Relaxed structures: TiAl(101) on Al2O3(0001) (corundum structure)

The metal film is strained to fit the substrate, and the learned potential PET-MAD placed it. DFT then relaxed the substrate's upper half and the film's two nearest planes, with the rest of the film rigid.

The substrate's slab alone (16 Al and 24 O atoms), relaxed in r2SCAN+rVV10:
40
Lattice="4.7521 0 0 0 8.2309 0 0 0 27.1802" pbc="T T F"
Al 4.75 2.741 5.5
Al 2.374 6.857 5.5
O 1.569 0.101 5.658
O 3.876 1.307 5.658
O 1.678 2.702 5.659
O 3.945 4.216 5.658
O 1.5 5.422 5.658
O 4.054 6.817 5.659
Al 2.374 4.114 6.536
Al 4.75 8.229 6.536
Al 2.375 1.37 6.803
Al 4.751 5.486 6.803
O 0.735 1.281 7.804
O 3.118 2.836 7.804
O 0.897 4.111 7.804
O 3.111 5.396 7.804
O 0.742 6.952 7.804
O 3.273 8.226 7.804
Al 0 2.744 8.661
Al 2.376 6.859 8.661
Al 0 -0.001 9.115
Al 2.376 4.115 9.115
O 4.017 1.46 9.988
O 1.478 2.749 9.988
O 4.007 4.021 9.988
O 1.641 5.575 9.988
O 3.854 6.864 9.988
O 1.631 8.136 9.988
Al 2.375 1.371 10.989
Al 4.751 5.486 10.989
Al 4.751 2.743 11.26
Al 2.375 6.858 11.26
O 3.071 0.039 12.133
O 0.874 1.434 12.133
O 3.18 2.639 12.133
O 0.695 4.155 12.133
O 3.25 5.549 12.133
O 0.804 6.754 12.133
Al 2.375 4.114 12.281
Al 4.751 8.23 12.281

The strained film alone (12 Al and 12 Ti atoms), relaxed in r2SCAN+rVV10:
24
Lattice="4.7521 0 0 0 8.2309 0 0 0 27.1802" pbc="T T F"
Al 4.482 2.221 14.393
Al 4.482 4.964 14.393
Al 4.482 7.708 14.393
Ti 2.096 0.849 14.554
Ti 2.096 3.593 14.554
Ti 2.096 6.336 14.554
Ti 3.671 0.849 16.828
Al 1.291 2.221 16.816
Ti 3.671 3.593 16.828
Al 1.291 4.964 16.816
Ti 3.671 6.336 16.828
Al 1.291 7.708 16.816
Ti 0.512 0.849 19.154
Al 2.888 2.221 19.154
Ti 0.512 3.592 19.154
Al 2.888 4.964 19.154
Ti 0.512 6.336 19.154
Al 2.888 7.708 19.154
Ti 2.05 0.849 21.462
Al 4.426 2.221 21.462
Ti 2.05 3.592 21.462
Al 4.426 4.964 21.462
Ti 2.05 6.336 21.462
Al 4.426 7.708 21.462
